Relaxed surfaces of GaHf4N2Tl2 (P-6m2)

Miller indices refer to the conventional cell with roughly a = 3.2 Å, c = 17.2 Å. A slab's termination, or an adsorbate's site, needn't be the most stable one. Unless it was free, the lattice is the bulk crystal's, which may come from another functional.

A (0001) slab (GaHf4N2Tl2), relaxed in r2SCAN:
9
Lattice="3.2455 0 0 -1.6227 2.8107 0 0 0 29.3135" pbc="T T F"
Tl 0 1.874 7.342
Hf 1.623 0.937 10.002
N 0 0 11.241
Hf 0 1.874 12.488
Ga 1.623 0.937 14.657
Hf 0 1.874 16.826
N 0 0 18.073
Hf 1.623 0.937 19.312
Tl 0 1.874 21.971
